Relaxed structures from a DFT study of NF3 adsorbed on bare C54-TiSi2(001)

They can include metastable forms and reference structures, such as a clean host or a free molecule. Learned potentials proposed many of the starting structures, and made any amorphous part.

A slab (3 F, 1 N, 64 Si and 32 Ti atoms), relaxed in r2SCAN+rVV10 with the first 48 atoms held:
100
Lattice="12.5473 0 0 -1.763 12.492 0 0 0 23" pbc="T T F"
Si 4.962 0.254 5
Ti 2.242 0.781 5
Si 12.07 1.307 5
Si 9.447 1.816 5
Ti 6.727 2.342 5
Si 4.008 2.869 5
Si 1.384 3.377 5
Ti 11.212 3.904 5
Si 8.493 4.43 5
Si 5.869 4.939 5
Ti 3.15 5.465 5
Si 0.43 5.992 5
Si 10.354 6.5 5
Ti 7.635 7.027 5
Si 4.915 7.553 5
Si 2.292 8.062 5
Ti -0.428 8.588 5
Si 9.4 9.115 5
Si 6.776 9.623 5
Ti 4.057 10.15 5
Si 1.337 10.676 5
Si -1.286 11.184 5
Ti 8.542 11.711 5
Si 5.822 12.238 5
Ti 0 0 7.127
Si 9.828 0.527 7.127
Si 7.204 1.035 7.127
Ti 4.485 1.562 7.127
Si 1.765 2.088 7.127
Si 11.689 2.596 7.127
Ti 8.97 3.123 7.127
Si 6.25 3.65 7.127
Si 3.627 4.158 7.127
Ti 0.907 4.684 7.127
Si 10.735 5.211 7.127
Si 8.112 5.719 7.127
Ti 5.392 6.246 7.127
Si 2.673 6.773 7.127
Si 0.049 7.281 7.127
Ti 9.877 7.808 7.127
Si 7.157 8.334 7.127
Si 4.534 8.842 7.127
Ti 1.815 9.369 7.127
Si -0.905 9.896 7.127
Si 9.019 10.404 7.127
Ti 6.299 10.931 7.127
Si 3.58 11.457 7.127
Si 0.956 11.965 7.127
Si 8.067 2.049 9.249
Si 6.321 7.32 9.241
Si 10.805 8.844 9.249
Ti 8.081 9.372 9.238
Ti 4.524 12.477 9.239
Si 3.54 0.53 9.268
Si 0.918 1.092 9.289
Ti 10.748 1.556 9.299
Si 5.431 2.537 9.284
Ti 2.736 3.103 9.266
Si -0.016 3.643 9.305
Si 9.901 4.17 9.274
Si 4.494 5.208 9.261
Si 1.855 5.689 9.281
Ti -0.86 6.244 9.341
Ti 3.607 7.812 9.311
Si 0.897 8.325 9.265
Si 5.353 9.929 9.29
Si 2.743 10.428 9.257
Ti 0.011 10.948 9.313
Si 9.86 11.462 9.268
Si 7.237 11.93 9.275
Ti 7.166 4.687 9.367
Si 8.953 6.793 9.369
Si 2.213 4.421 11.343
Si 6.562 6.193 11.338
Si 10.939 7.66 11.33
Si 11.23 0.111 11.385
Ti 8.541 0.717 11.395
Si 3.278 1.76 11.364
Si 10.114 2.867 11.377
Si 7.606 3.1 11.381
Ti 4.987 3.874 11.363
Si 4.053 6.333 11.398
Ti 1.434 7.056 11.431
Ti 5.795 8.623 11.404
Si 3.074 9.261 11.366
Si 0.5 9.477 11.363
Ti 10.362 10.164 11.389
Si 7.625 10.631 11.412
Si 4.922 11.253 11.441
Ti 2.221 11.716 11.412
Si -0.496 12.392 11.371
Si 5.844 1.158 11.463
Si 8.436 8.266 11.501
Ti 0.393 2.427 11.628
Si -0.261 5.01 11.562
Ti 9.502 5.401 11.627
N 11.092 3.98 12.265
F 0.248 6.043 12.905
F 8.843 5.573 13.301
F 0.624 2.251 13.409

A slab (3 F, 1 N, 64 Si and 32 Ti atoms), relaxed in r2SCAN+rVV10 with the first 48 atoms held:
100
Lattice="12.5473 0 0 -1.763 12.492 0 0 0 23" pbc="T T F"
Si 4.962 0.254 5
Ti 2.242 0.781 5
Si 12.07 1.307 5
Si 9.447 1.816 5
Ti 6.727 2.342 5
Si 4.008 2.869 5
Si 1.384 3.377 5
Ti 11.212 3.904 5
Si 8.493 4.43 5
Si 5.869 4.939 5
Ti 3.15 5.465 5
Si 0.43 5.992 5
Si 10.354 6.5 5
Ti 7.635 7.027 5
Si 4.915 7.553 5
Si 2.292 8.062 5
Ti -0.428 8.588 5
Si 9.4 9.115 5
Si 6.776 9.623 5
Ti 4.057 10.15 5
Si 1.337 10.676 5
Si -1.286 11.184 5
Ti 8.542 11.711 5
Si 5.822 12.238 5
Ti 0 0 7.127
Si 9.828 0.527 7.127
Si 7.204 1.035 7.127
Ti 4.485 1.562 7.127
Si 1.765 2.088 7.127
Si 11.689 2.596 7.127
Ti 8.97 3.123 7.127
Si 6.25 3.65 7.127
Si 3.627 4.158 7.127
Ti 0.907 4.684 7.127
Si 10.735 5.211 7.127
Si 8.112 5.719 7.127
Ti 5.392 6.246 7.127
Si 2.673 6.773 7.127
Si 0.049 7.281 7.127
Ti 9.877 7.808 7.127
Si 7.157 8.334 7.127
Si 4.534 8.842 7.127
Ti 1.815 9.369 7.127
Si -0.905 9.896 7.127
Si 9.019 10.404 7.127
Ti 6.299 10.931 7.127
Si 3.58 11.457 7.127
Si 0.956 11.965 7.127
Ti 0.012 10.94 9.24
Si 3.577 0.487 9.251
Si 0.949 0.999 9.293
Ti 10.763 1.564 9.25
Si 8.038 2.093 9.254
Si 5.425 2.599 9.302
Si -0.003 3.618 9.252
Si 9.899 4.109 9.333
Ti 7.195 4.681 9.328
Si 4.482 5.225 9.298
Si 1.809 5.742 9.257
Si 8.938 6.755 9.284
Si 6.312 7.235 9.284
Ti 3.584 7.811 9.286
Si 0.862 8.394 9.288
Si 10.779 8.891 9.252
Ti 8.081 9.38 9.311
Si 5.367 9.896 9.254
Si 2.74 10.403 9.268
Si 9.838 11.495 9.288
Si 7.232 11.974 9.262
Ti 4.517 12.488 9.286
Ti 2.701 3.126 9.357
Ti 11.659 6.251 9.368
Ti 5.864 8.596 11.315
Si 11.239 0.336 11.434
Ti 8.516 0.769 11.406
Si 5.812 1.351 11.386
Si 3.225 1.593 11.352
Ti 0.537 2.315 11.39
Si 7.85 3.191 11.396
Si -0.342 4.721 11.359
Si 2.212 4.668 11.374
Si 4.196 6.472 11.365
Ti 1.316 7.08 11.366
Si 11.129 7.795 11.364
Si 8.553 7.93 11.375
Si 3.085 9.178 11.365
Si 0.446 9.729 11.444
Ti 10.263 10.199 11.408
Si 7.556 10.796 11.38
Si 5.025 11.088 11.388
Ti 2.312 11.693 11.419
Si 10.396 2.712 11.486
Si -0.416 12.138 11.452
Ti 4.966 3.911 11.566
N 7.142 4.768 11.588
Ti 9.463 5.469 11.562
Si 6.672 6.336 12.165
F 4.834 3.829 13.359
F 9.633 5.418 13.353
F 6.716 6.284 13.765

A slab (3 F, 1 N, 64 Si and 32 Ti atoms), relaxed in r2SCAN+rVV10 with the first 48 atoms held:
100
Lattice="12.5473 0 0 -1.763 12.492 0 0 0 23" pbc="T T F"
Si 4.962 0.254 5
Ti 2.242 0.781 5
Si 12.07 1.307 5
Si 9.447 1.816 5
Ti 6.727 2.342 5
Si 4.008 2.869 5
Si 1.384 3.377 5
Ti 11.212 3.904 5
Si 8.493 4.43 5
Si 5.869 4.939 5
Ti 3.15 5.465 5
Si 0.43 5.992 5
Si 10.354 6.5 5
Ti 7.635 7.027 5
Si 4.915 7.553 5
Si 2.292 8.062 5
Ti -0.428 8.588 5
Si 9.4 9.115 5
Si 6.776 9.623 5
Ti 4.057 10.15 5
Si 1.337 10.676 5
Si -1.286 11.184 5
Ti 8.542 11.711 5
Si 5.822 12.238 5
Ti 0 0 7.127
Si 9.828 0.527 7.127
Si 7.204 1.035 7.127
Ti 4.485 1.562 7.127
Si 1.765 2.088 7.127
Si 11.689 2.596 7.127
Ti 8.97 3.123 7.127
Si 6.25 3.65 7.127
Si 3.627 4.158 7.127
Ti 0.907 4.684 7.127
Si 10.735 5.211 7.127
Si 8.112 5.719 7.127
Ti 5.392 6.246 7.127
Si 2.673 6.773 7.127
Si 0.049 7.281 7.127
Ti 9.877 7.808 7.127
Si 7.157 8.334 7.127
Si 4.534 8.842 7.127
Ti 1.815 9.369 7.127
Si -0.905 9.896 7.127
Si 9.019 10.404 7.127
Ti 6.299 10.931 7.127
Si 3.58 11.457 7.127
Si 0.956 11.965 7.127
Ti 8.083 9.373 9.234
Ti 4.525 12.491 9.245
Si 3.575 0.573 9.274
Si 0.938 1.032 9.254
Si 8.063 2.055 9.255
Si 5.406 2.565 9.322
Si -0.011 3.687 9.258
Si 9.863 4.179 9.264
Si 4.471 5.175 9.286
Si 1.84 5.672 9.266
Ti 11.648 6.249 9.304
Si 8.919 6.831 9.289
Si 6.298 7.323 9.253
Ti 3.595 7.817 9.312
Si 0.892 8.322 9.25
Si 10.799 8.844 9.267
Si 5.36 9.927 9.291
Si 2.735 10.422 9.252
Ti 0.027 10.922 9.329
Si 9.854 11.429 9.253
Si 7.244 11.918 9.295
Ti 10.771 1.561 9.353
Ti 2.681 3.119 9.37
Ti 7.186 4.688 9.364
Ti 0.458 2.365 11.297
Ti 1.406 7.005 11.312
Ti 2.233 11.735 11.325
Si 11.315 0.069 11.373
Ti 8.571 0.729 11.389
Si 5.751 1.252 11.389
Si 7.723 3.135 11.368
Si 10.282 3.109 11.398
Si -0.279 4.879 11.379
Ti 9.357 5.511 11.368
Si 6.619 6.217 11.36
Si 4.051 6.342 11.359
Si 11.11 7.63 11.379
Si 8.494 8.174 11.447
Ti 5.786 8.623 11.415
Si 3.089 9.273 11.379
Si 0.555 9.451 11.387
Ti 10.366 10.14 11.401
Si 7.646 10.554 11.447
Si 4.987 11.228 11.399
Si -0.466 12.402 11.391
N 2.662 3.098 11.54
Ti 5.013 3.901 11.555
Si 3.09 1.495 12.13
Si 2.082 4.657 12.121
F 5.067 3.857 13.354
F 2.995 1.587 13.734
F 2.107 4.56 13.726

A slab (3 F, 1 N, 64 Si and 32 Ti atoms), relaxed in rev-vdW-DF2 with the first 48 atoms held:
100
Lattice="12.6175 0 0 -1.7729 12.5619 0 0 0 23.1288" pbc="T T F"
Si 4.99 0.255 5.028
Ti 2.255 0.785 5.028
Si 12.138 1.314 5.028
Si 9.5 1.826 5.028
Ti 6.765 2.355 5.028
Si 4.03 2.885 5.028
Si 1.392 3.396 5.028
Ti 11.275 3.926 5.028
Si 8.541 4.455 5.028
Si 5.902 4.967 5.028
Ti 3.168 5.496 5.028
Si 0.432 6.026 5.028
Si 10.412 6.536 5.028
Ti 7.678 7.066 5.028
Si 4.942 7.595 5.028
Si 2.305 8.107 5.028
Ti -0.43 8.636 5.028
Si 9.453 9.166 5.028
Si 6.814 9.677 5.028
Ti 4.08 10.207 5.028
Si 1.344 10.736 5.028
Si -1.293 11.247 5.028
Ti 8.59 11.777 5.028
Si 5.855 12.306 5.028
Ti 0 0 7.167
Si 9.883 0.53 7.167
Si 7.244 1.041 7.167
Ti 4.51 1.571 7.167
Si 1.775 2.1 7.167
Si 11.755 2.611 7.167
Ti 9.02 3.141 7.167
Si 6.285 3.67 7.167
Si 3.647 4.181 7.167
Ti 0.912 4.71 7.167
Si 10.795 5.24 7.167
Si 8.157 5.751 7.167
Ti 5.422 6.281 7.167
Si 2.688 6.811 7.167
Si 0.049 7.322 7.167
Ti 9.932 7.852 7.167
Si 7.197 8.381 7.167
Si 4.559 8.892 7.167
Ti 1.825 9.421 7.167
Si -0.91 9.951 7.167
Si 9.069 10.462 7.167
Ti 6.334 10.992 7.167
Si 3.6 11.521 7.167
Si 0.961 12.032 7.167
Si 3.579 0.525 9.31
Si 0.911 1.058 9.341
Si 8.12 2.071 9.323
Si 5.452 2.554 9.332
Si 9.914 4.224 9.288
Si 4.505 5.23 9.318
Si 1.834 5.765 9.305
Ti 11.725 6.299 9.291
Si 8.987 6.851 9.333
Si 6.332 7.351 9.313
Si 0.897 8.376 9.31
Si 10.868 8.863 9.339
Ti 8.137 9.413 9.283
Si 5.397 9.993 9.349
Si 2.751 10.474 9.308
Si 9.922 11.495 9.303
Ti 4.544 12.55 9.3
Ti 10.823 1.565 9.43
Ti 2.72 3.144 9.371
Si -0.023 3.715 9.354
Ti 7.209 4.707 9.384
Ti 3.628 7.849 9.375
Ti 0.013 11 9.37
Si 7.291 11.983 9.382
Si 3.27 1.706 11.426
Si 10.347 3.143 11.385
Ti 5.018 3.88 11.421
Si 2.17 4.594 11.419
Ti 9.416 5.537 11.448
Ti 1.404 7.081 11.449
Si 3.115 9.311 11.433
Si 0.533 9.555 11.437
Ti 10.422 10.198 11.443
Si 11.334 0.101 11.547
Ti 8.639 0.782 11.522
Si 5.91 1.229 11.509
Ti 0.432 2.401 11.531
Si 7.741 3.233 11.451
Si -0.458 5.094 11.512
Si 6.721 6.205 11.451
Si 4.167 6.372 11.47
Si 11.262 7.511 11.51
Si 8.611 8.179 11.505
Ti 5.829 8.671 11.453
Si 7.761 10.556 11.514
Si 5.027 11.35 11.523
Ti 2.26 11.775 11.454
Si -0.478 12.456 11.481
F 10.196 0.59 12.936
N 0.425 2.378 13.511
F 0.458 1.296 14.401
F 0.354 3.477 14.386

A slab (3 F, 1 N, 64 Si and 32 Ti atoms), relaxed in vdW-DF2 with the first 48 atoms held:
100
Lattice="12.8861 0 0 -1.8106 12.8293 0 0 0 23.621" pbc="T T F"
Si 5.096 0.261 5.135
Ti 2.303 0.802 5.135
Si 12.396 1.342 5.135
Si 9.702 1.865 5.135
Ti 6.909 2.405 5.135
Si 4.116 2.946 5.135
Si 1.421 3.468 5.135
Ti 11.515 4.009 5.135
Si 8.722 4.55 5.135
Si 6.028 5.072 5.135
Ti 3.235 5.613 5.135
Si 0.442 6.154 5.135
Si 10.634 6.676 5.135
Ti 7.841 7.217 5.135
Si 5.048 7.757 5.135
Si 2.354 8.28 5.135
Ti -0.44 8.82 5.135
Si 9.654 9.361 5.135
Si 6.959 9.883 5.135
Ti 4.166 10.424 5.135
Si 1.373 10.964 5.135
Si -1.321 11.486 5.135
Ti 8.773 12.027 5.135
Si 5.979 12.568 5.135
Ti 0 0 7.319
Si 10.093 0.541 7.319
Si 7.399 1.063 7.319
Ti 4.606 1.604 7.319
Si 1.813 2.144 7.319
Si 12.005 2.666 7.319
Ti 9.212 3.207 7.319
Si 6.419 3.749 7.319
Si 3.725 4.27 7.319
Ti 0.931 4.811 7.319
Si 11.025 5.352 7.319
Si 8.331 5.873 7.319
Ti 5.538 6.415 7.319
Si 2.745 6.956 7.319
Si 0.05 7.478 7.319
Ti 10.144 8.019 7.319
Si 7.35 8.559 7.319
Si 4.656 9.081 7.319
Ti 1.864 9.622 7.319
Si -0.929 10.163 7.319
Si 9.262 10.685 7.319
Ti 6.469 11.226 7.319
Si 3.677 11.766 7.319
Si 0.982 12.288 7.319
Si 2.703 10.749 9.443
Si 10.262 11.75 9.443
Si 3.668 0.583 9.454
Ti 11.011 1.593 9.53
Si 8.286 2.108 9.517
Si 5.565 2.581 9.479
Si -0.027 3.592 9.538
Si 10.189 4.257 9.513
Ti 7.376 4.788 9.504
Si 4.568 5.39 9.483
Si 9.191 7.009 9.513
Si 6.549 7.442 9.486
Si 11.071 9.048 9.47
Si 5.678 10.112 9.474
Ti 0.034 11.243 9.534
Si 7.224 12.384 9.493
Ti 4.605 12.786 9.542
Ti 2.807 3.258 9.551
Si 1.853 5.883 9.551
Ti -0.888 6.398 9.604
Ti 3.704 8.012 9.553
Si 0.986 8.622 9.589
Ti 8.317 9.647 9.577
Si 0.879 1.243 9.764
Si 4.103 10.269 11.321
Si 8.752 12.109 11.257
Ti 5.091 3.976 11.536
Si 0.422 4.792 11.532
Si 2.855 1.525 11.592
Si 10.386 3.094 11.643
Si 7.805 3.276 11.601
Ti 9.365 5.527 11.635
Ti 6.084 8.73 11.603
Ti 10.689 10.454 11.611
Ti 2.247 12.092 11.616
Si 5.782 1.422 11.674
Si 6.723 6.217 11.685
Si 4.283 6.49 11.661
Si -1.104 8.18 11.682
Si 9.141 8.186 11.738
Si 0.757 9.87 11.735
Ti 1.358 7.225 11.788
Si -0.741 12.655 11.789
N 3.159 3.238 11.855
Ti 8.704 0.891 11.986
Si 8.115 10.137 12.533
Si 4.766 12.226 12.565
Si 11.687 6.068 12.663
Ti 2.534 4.679 12.993
F 2.017 6.629 13.587
F 9.145 0.991 13.765
F 2.501 3.989 14.674

A slab (3 F, 1 N, 64 Si and 32 Ti atoms), relaxed in optB88-vdW with the first 48 atoms held:
100
Lattice="12.6778 0 0 -1.7814 12.6219 0 0 0 23.2392" pbc="T T F"
Si 5.014 0.257 5.052
Ti 2.265 0.789 5.052
Si 12.195 1.321 5.052
Si 9.545 1.835 5.052
Ti 6.797 2.366 5.052
Si 4.05 2.899 5.052
Si 1.398 3.412 5.052
Ti 11.329 3.945 5.052
Si 8.581 4.476 5.052
Si 5.93 4.99 5.052
Ti 3.183 5.522 5.052
Si 0.434 6.054 5.052
Si 10.462 6.568 5.052
Ti 7.714 7.1 5.052
Si 4.966 7.632 5.052
Si 2.316 8.146 5.052
Ti -0.433 8.677 5.052
Si 9.498 9.21 5.052
Si 6.847 9.723 5.052
Ti 4.099 10.256 5.052
Si 1.351 10.787 5.052
Si -1.299 11.3 5.052
Ti 8.631 11.833 5.052
Si 5.883 12.365 5.052
Ti 0 0 7.201
Si 9.93 0.532 7.201
Si 7.279 1.046 7.201
Ti 4.532 1.578 7.201
Si 1.783 2.11 7.201
Si 11.811 2.623 7.201
Ti 9.063 3.156 7.201
Si 6.315 3.688 7.201
Si 3.665 4.201 7.201
Ti 0.916 4.733 7.201
Si 10.847 5.265 7.201
Si 8.196 5.779 7.201
Ti 5.448 6.311 7.201
Si 2.701 6.843 7.201
Si 0.049 7.357 7.201
Ti 9.98 7.889 7.201
Si 7.231 8.421 7.201
Si 4.581 8.934 7.201
Ti 1.834 9.466 7.201
Si -0.914 9.999 7.201
Si 9.113 10.512 7.201
Ti 6.364 11.045 7.201
Si 3.617 11.576 7.201
Si 0.966 12.089 7.201
Si 3.593 0.534 9.348
Si 9.959 4.24 9.327
Si 1.845 5.788 9.343
Ti 11.78 6.33 9.322
Si 0.903 8.416 9.347
Ti 8.178 9.455 9.324
Si 2.764 10.524 9.345
Si 9.965 11.548 9.339
Ti 4.566 12.61 9.333
Si 0.911 1.069 9.38
Si 8.165 2.075 9.36
Si 5.48 2.557 9.369
Ti 2.734 3.159 9.414
Si -0.025 3.738 9.394
Ti 7.243 4.73 9.438
Si 4.531 5.251 9.357
Si 9.03 6.888 9.366
Si 6.357 7.39 9.354
Ti 3.645 7.884 9.43
Si 10.92 8.898 9.381
Si 5.424 10.054 9.396
Ti 0.011 11.055 9.423
Si 7.333 12.03 9.44
Ti 10.876 1.577 9.475
Si 10.387 3.173 11.436
Ti 5.059 3.887 11.449
Si 3.319 1.717 11.472
Si 7.79 3.222 11.498
Si 2.152 4.618 11.464
Ti 9.452 5.566 11.476
Si 6.743 6.269 11.504
Si 4.191 6.358 11.525
Ti 1.417 7.111 11.479
Ti 5.844 8.721 11.486
Si 3.121 9.381 11.479
Si 0.549 9.575 11.483
Ti 10.48 10.25 11.473
Ti 2.256 11.831 11.485
Si -0.469 12.556 11.526
Si 11.424 0.098 11.594
Ti 8.682 0.786 11.554
Si 5.936 1.204 11.579
Ti 0.421 2.419 11.57
Si -0.479 5.141 11.568
Si 11.327 7.521 11.572
Si 8.676 8.192 11.562
Si 7.832 10.502 11.625
Si 5.028 11.455 11.6
F 10.244 0.558 12.952
N 0.411 2.399 13.552
F 0.335 3.505 14.431
F 0.426 1.315 14.452

The free adsorbate (3 F and 1 N atoms), relaxed in optB88-vdW:
4
pbc="F F F"
N 0.249 -0.376 -0.127
F -1.124 -0.577 0.079
F 0.628 0.248 1.07
F 0.247 0.705 -1.022

A slab (3 F, 1 N, 64 Si and 32 Ti atoms), relaxed in rev-vdW-DF2 with the first 48 atoms held:
100
Lattice="12.6175 0 0 -1.7729 12.5619 0 0 0 23.1288" pbc="T T F"
Si 4.99 0.255 5.028
Ti 2.255 0.785 5.028
Si 12.138 1.314 5.028
Si 9.5 1.826 5.028
Ti 6.765 2.355 5.028
Si 4.03 2.885 5.028
Si 1.392 3.396 5.028
Ti 11.275 3.926 5.028
Si 8.541 4.455 5.028
Si 5.902 4.967 5.028
Ti 3.168 5.496 5.028
Si 0.432 6.026 5.028
Si 10.412 6.536 5.028
Ti 7.678 7.066 5.028
Si 4.942 7.595 5.028
Si 2.305 8.107 5.028
Ti -0.43 8.636 5.028
Si 9.453 9.166 5.028
Si 6.814 9.677 5.028
Ti 4.08 10.207 5.028
Si 1.344 10.736 5.028
Si -1.293 11.247 5.028
Ti 8.59 11.777 5.028
Si 5.855 12.306 5.028
Ti 0 0 7.167
Si 9.883 0.53 7.167
Si 7.244 1.041 7.167
Ti 4.51 1.571 7.167
Si 1.775 2.1 7.167
Si 11.755 2.611 7.167
Ti 9.02 3.141 7.167
Si 6.285 3.67 7.167
Si 3.647 4.181 7.167
Ti 0.912 4.71 7.167
Si 10.795 5.24 7.167
Si 8.157 5.751 7.167
Ti 5.422 6.281 7.167
Si 2.688 6.811 7.167
Si 0.049 7.322 7.167
Ti 9.932 7.852 7.167
Si 7.197 8.381 7.167
Si 4.559 8.892 7.167
Ti 1.825 9.421 7.167
Si -0.91 9.951 7.167
Si 9.069 10.462 7.167
Ti 6.334 10.992 7.167
Si 3.6 11.521 7.167
Si 0.961 12.032 7.167
Si 3.607 0.497 9.303
Si 0.946 1.005 9.341
Ti 10.821 1.573 9.301
Si 8.092 2.11 9.306
Si 0.001 3.644 9.303
Si 1.815 5.771 9.306
Si 8.989 6.793 9.334
Si 6.342 7.274 9.335
Ti 3.604 7.855 9.334
Si 0.873 8.435 9.334
Si 10.833 8.932 9.306
Si 5.405 9.953 9.299
Si 2.748 10.457 9.321
Ti 0.014 11 9.296
Si 9.902 11.557 9.336
Si 7.267 12.036 9.314
Ti 4.543 12.559 9.338
Si 5.447 2.614 9.35
Ti 2.716 3.145 9.404
Si 9.949 4.137 9.381
Ti 7.235 4.708 9.378
Si 4.516 5.258 9.351
Ti 11.723 6.284 9.413
Ti 8.127 9.432 9.36
Si 5.836 1.356 11.449
Si 3.226 1.61 11.421
Ti 0.534 2.334 11.442
Si 2.231 4.681 11.438
Si -0.345 4.765 11.425
Si 4.207 6.518 11.431
Ti 1.334 7.114 11.42
Si 11.199 7.821 11.433
Si 8.599 7.984 11.438
Ti 5.891 8.647 11.371
Si 3.113 9.221 11.437
Si 11.303 0.327 11.499
Ti 8.565 0.769 11.452
Si 10.452 2.735 11.544
Si 7.873 3.201 11.476
Si 0.467 9.759 11.503
Ti 10.325 10.248 11.456
Si 7.605 10.844 11.454
Si 5.054 11.152 11.453
Ti 2.323 11.761 11.465
Si -0.435 12.219 11.514
Ti 5.011 3.94 11.612
N 7.171 4.806 11.623
Ti 9.494 5.493 11.605
Si 6.702 6.382 12.226
F 4.838 3.837 13.413
F 9.694 5.434 13.406
F 6.75 6.314 13.843

A slab (3 F, 1 N, 64 Si and 32 Ti atoms), relaxed in vdW-DF2 with the first 48 atoms held:
100
Lattice="12.8861 0 0 -1.8106 12.8293 0 0 0 23.621" pbc="T T F"
Si 5.096 0.261 5.135
Ti 2.303 0.802 5.135
Si 12.396 1.342 5.135
Si 9.702 1.865 5.135
Ti 6.909 2.405 5.135
Si 4.116 2.946 5.135
Si 1.421 3.468 5.135
Ti 11.515 4.009 5.135
Si 8.722 4.55 5.135
Si 6.028 5.072 5.135
Ti 3.235 5.613 5.135
Si 0.442 6.154 5.135
Si 10.634 6.676 5.135
Ti 7.841 7.217 5.135
Si 5.048 7.757 5.135
Si 2.354 8.28 5.135
Ti -0.44 8.82 5.135
Si 9.654 9.361 5.135
Si 6.959 9.883 5.135
Ti 4.166 10.424 5.135
Si 1.373 10.964 5.135
Si -1.321 11.486 5.135
Ti 8.773 12.027 5.135
Si 5.979 12.568 5.135
Ti 0 0 7.319
Si 10.093 0.541 7.319
Si 7.399 1.063 7.319
Ti 4.606 1.604 7.319
Si 1.813 2.144 7.319
Si 12.005 2.666 7.319
Ti 9.212 3.207 7.319
Si 6.419 3.749 7.319
Si 3.725 4.27 7.319
Ti 0.931 4.811 7.319
Si 11.025 5.352 7.319
Si 8.331 5.873 7.319
Ti 5.538 6.415 7.319
Si 2.745 6.956 7.319
Si 0.05 7.478 7.319
Ti 10.144 8.019 7.319
Si 7.35 8.559 7.319
Si 4.656 9.081 7.319
Ti 1.864 9.622 7.319
Si -0.929 10.163 7.319
Si 9.262 10.685 7.319
Ti 6.469 11.226 7.319
Si 3.677 11.766 7.319
Si 0.982 12.288 7.319
Si 6.488 7.47 9.442
Si 3.835 0.461 9.526
Si 0.843 1.108 9.463
Si 5.536 2.663 9.526
Ti 2.774 3.193 9.526
Si -0.07 3.782 9.489
Ti 7.295 4.835 9.539
Si 4.581 5.347 9.479
Si 1.904 5.811 9.464
Ti -0.858 6.435 9.523
Ti 3.724 7.977 9.511
Si 0.934 8.603 9.482
Si 11.112 9.079 9.49
Si 5.551 10.188 9.513
Si 2.868 10.632 9.491
Si 7.424 12.291 9.498
Ti 11.033 1.623 9.603
Si 8.223 2.283 9.609
Si 10.065 4.317 9.623
Si 9.263 6.823 9.553
Ti 8.348 9.588 9.567
Ti 0.039 11.219 9.584
Si 10.164 11.826 9.555
Ti 4.672 12.776 9.577
Si 2.344 0.859 11.383
Ti 1.498 7.183 11.544
Ti 6.09 8.756 11.543
Ti 8.714 0.831 11.632
Ti 0.383 2.466 11.611
Si 2.216 4.645 11.63
Si -0.218 4.984 11.643
Si 11.572 7.972 11.633
Si 3.304 9.385 11.62
Ti 10.549 10.381 11.623
Si 7.806 11.113 11.621
Ti 5.114 3.97 11.671
N 7 4.763 11.736
Si 4.243 6.49 11.66
Si 8.836 7.949 11.666
Si 0.728 9.65 11.726
Ti 2.412 11.883 11.693
Si 8.488 3.638 11.759
Si 5.308 11.27 11.883
Si 9.669 12.812 11.877
Ti 10.177 5.691 12.091
Si 6.208 0.554 12.343
Si 10.865 2.126 12.408
Si 6.667 6.352 12.458
Si -0.205 11.648 12.516
F 4.694 3.154 13.271
F 10.265 5.666 13.914
F 6.806 6.19 14.081

A slab (3 F, 1 N, 64 Si and 32 Ti atoms), relaxed in optB88-vdW with the first 48 atoms held:
100
Lattice="12.6778 0 0 -1.7814 12.6219 0 0 0 23.2392" pbc="T T F"
Si 5.014 0.257 5.052
Ti 2.265 0.789 5.052
Si 12.195 1.321 5.052
Si 9.545 1.835 5.052
Ti 6.797 2.366 5.052
Si 4.05 2.899 5.052
Si 1.398 3.412 5.052
Ti 11.329 3.945 5.052
Si 8.581 4.476 5.052
Si 5.93 4.99 5.052
Ti 3.183 5.522 5.052
Si 0.434 6.054 5.052
Si 10.462 6.568 5.052
Ti 7.714 7.1 5.052
Si 4.966 7.632 5.052
Si 2.316 8.146 5.052
Ti -0.433 8.677 5.052
Si 9.498 9.21 5.052
Si 6.847 9.723 5.052
Ti 4.099 10.256 5.052
Si 1.351 10.787 5.052
Si -1.299 11.3 5.052
Ti 8.631 11.833 5.052
Si 5.883 12.365 5.052
Ti 0 0 7.201
Si 9.93 0.532 7.201
Si 7.279 1.046 7.201
Ti 4.532 1.578 7.201
Si 1.783 2.11 7.201
Si 11.811 2.623 7.201
Ti 9.063 3.156 7.201
Si 6.315 3.688 7.201
Si 3.665 4.201 7.201
Ti 0.916 4.733 7.201
Si 10.847 5.265 7.201
Si 8.196 5.779 7.201
Ti 5.448 6.311 7.201
Si 2.701 6.843 7.201
Si 0.049 7.357 7.201
Ti 9.98 7.889 7.201
Si 7.231 8.421 7.201
Si 4.581 8.934 7.201
Ti 1.834 9.466 7.201
Si -0.914 9.999 7.201
Si 9.113 10.512 7.201
Ti 6.364 11.045 7.201
Si 3.617 11.576 7.201
Si 0.966 12.089 7.201
Si 3.625 0.503 9.341
Ti 10.869 1.581 9.337
Si 0.001 3.663 9.343
Si 1.822 5.798 9.347
Si 10.883 8.975 9.346
Si 5.438 9.994 9.336
Ti 0.012 11.054 9.328
Si 0.948 1.005 9.384
Si 8.123 2.135 9.351
Si 5.468 2.638 9.386
Si 9.998 4.152 9.43
Ti 7.27 4.729 9.413
Si 4.539 5.285 9.391
Si 9.04 6.816 9.373
Si 6.373 7.303 9.359
Ti 3.622 7.891 9.378
Si 0.877 8.486 9.374
Ti 8.167 9.477 9.414
Si 2.759 10.503 9.359
Si 9.947 11.621 9.377
Si 7.296 12.096 9.354
Ti 4.564 12.618 9.395
Ti 2.724 3.163 9.45
Ti 11.781 6.315 9.461
Ti 5.938 8.667 11.396
Ti 8.586 0.78 11.484
Si 5.846 1.404 11.481
Si 3.233 1.605 11.468
Ti 0.538 2.343 11.477
Si 7.935 3.234 11.535
Si 2.23 4.722 11.489
Si -0.34 4.775 11.473
Si 4.246 6.536 11.471
Ti 1.331 7.157 11.451
Si 11.251 7.874 11.484
Si 8.656 7.987 11.481
Si 3.114 9.273 11.482
Ti 10.366 10.302 11.489
Si 7.632 10.928 11.505
Si 5.09 11.153 11.501
Ti 2.345 11.82 11.494
Si 11.351 0.34 11.559
Si 10.514 2.708 11.614
Si 0.458 9.835 11.566
Si -0.417 12.238 11.583
Ti 5.017 3.959 11.661
N 7.19 4.82 11.669
Ti 9.569 5.526 11.653
Si 6.746 6.398 12.284
F 4.839 3.857 13.466
F 9.765 5.447 13.458
F 6.795 6.327 13.9
